Relaxed surfaces of RaF2 (Fm-3m)

Miller indices refer to the conventional cell with roughly a = 6.3 Å. A slab's termination, or an adsorbate's site, needn't be the most stable one. Unless it was free, the lattice is the bulk crystal's, which may come from another functional.

A (111) slab (8 F and 4 Ra atoms), relaxed in r2SCAN+rVV10:
12
Lattice="4.4941 0 0 -2.2471 3.892 0 0 0 28.763" pbc="T T F"
F 2.247 1.297 8.089
Ra 0 0 8.889
F 0 2.595 9.832
F 0 0 11.597
Ra 0 2.595 12.543
F 2.247 1.297 13.458
F 0 2.595 15.305
Ra 2.247 1.297 16.22
F 0 0 17.166
F 2.247 1.297 18.931
Ra 0 0 19.874
F 0 2.595 20.674

A (110) slab (28 F and 14 Ra atoms), relaxed in r2SCAN+rVV10:
42
Lattice="4.4941 0 0 0 12.7113 0 0 0 31.6494" pbc="T T F"
F 2.247 1.517 8.051
F 2.247 11.19 8.057
Ra 0 12.708 8.105
F 0 1.523 10.233
Ra 2.247 3.165 10.23
Ra 2.247 9.548 10.244
F 0 11.189 10.237
F 0 4.591 10.284
F 0 8.122 10.289
F 2.247 1.602 12.434
F 2.247 4.76 12.444
Ra 0 6.357 12.359
F 2.247 11.114 12.446
Ra 0 0.001 12.513
F 2.247 7.952 12.457
F 0 1.6 14.717
Ra 2.247 3.207 14.692
F 0 4.783 14.684
F 0 7.934 14.681
Ra 2.247 9.505 14.718
F 0 11.109 14.713
F 2.247 1.578 16.932
F 2.247 4.78 16.936
Ra 0 6.384 16.932
F 2.247 7.955 16.968
F 2.247 11.106 16.965
Ra 0 12.682 16.957
Ra 2.247 3.177 19.137
F 0 1.576 19.216
F 0 4.776 19.203
F 0 7.937 19.193
F 0 11.129 19.205
Ra 2.247 9.532 19.291
Ra 0 0.013 21.419
F 2.247 1.655 21.416
F 2.247 4.7 21.412
Ra 0 6.341 21.405
F 2.247 7.767 21.361
F 2.247 11.298 21.366
Ra 2.247 3.181 23.544
F 0 1.661 23.599
F 0 4.699 23.592

A (331) slab (20 F and 10 Ra atoms), relaxed in r2SCAN+rVV10:
30
Lattice="4.4941 0 0 2.2471 9.7947 0 0 0 29.7718" pbc="T T F"
F 2.247 1.585 8.036
Ra 4.494 0.085 8.433
F 4.494 8.46 8.737
F 4.494 5.025 9.546
Ra 2.247 3.618 9.826
F 4.494 2.021 10.193
F 2.247 8.798 10.846
Ra 4.494 7.201 11.158
F 2.247 5.693 11.614
F 2.247 2.585 12.317
Ra 4.494 1.014 12.731
F 4.494 9.266 13.056
F 4.494 6.194 13.771
Ra 2.247 4.666 14.157
F 4.494 3.101 14.506
F 2.247 9.786 15.265
Ra 4.494 8.222 15.614
F 2.247 6.693 16
F 2.247 3.621 16.716
Ra 4.494 2.079 17.041
F 2.247 0.508 17.455
F 4.494 7.194 18.158
Ra 2.247 5.687 18.614
F 4.494 4.089 18.926
F 4.494 1.072 19.579
Ra 4.494 9.27 19.946
F 2.247 7.863 20.226
F 2.247 4.428 21.035
Ra 4.494 3.008 21.338
F 2.247 1.508 21.736

A (211) slab (20 F and 10 Ra atoms), relaxed in r2SCAN+rVV10:
30
Lattice="4.4941 0 0 0 11.0083 0 0 0 30.1908" pbc="T T F"
F 2.247 0.75 8.332
Ra 0 10.853 9.225
F 0 8.204 9.359
Ra 2.247 7.293 10.569
F 2.247 4.603 10.722
F 2.247 9.971 10.666
F 0 0.957 11.714
Ra 0 3.701 11.87
F 0 6.417 11.899
Ra 2.247 -0.001 13.123
F 2.247 8.224 13.144
F 2.247 2.729 13.171
F 0 4.578 14.416
Ra 0 7.351 14.447
F 0 10.115 14.416
Ra 2.247 3.657 15.743
F 2.247 0.894 15.775
F 2.247 6.43 15.775
F 0 2.784 17.047
F 0 8.28 17.019
Ra 0 0.001 17.068
F 2.247 4.591 18.292
Ra 2.247 7.307 18.321
F 2.247 10.051 18.477
F 0 1.038 19.525
F 0 6.405 19.468
Ra 0 3.716 19.622
F 2.247 2.804 20.832
Ra 2.247 0.156 20.966
F 0 10.258 21.859
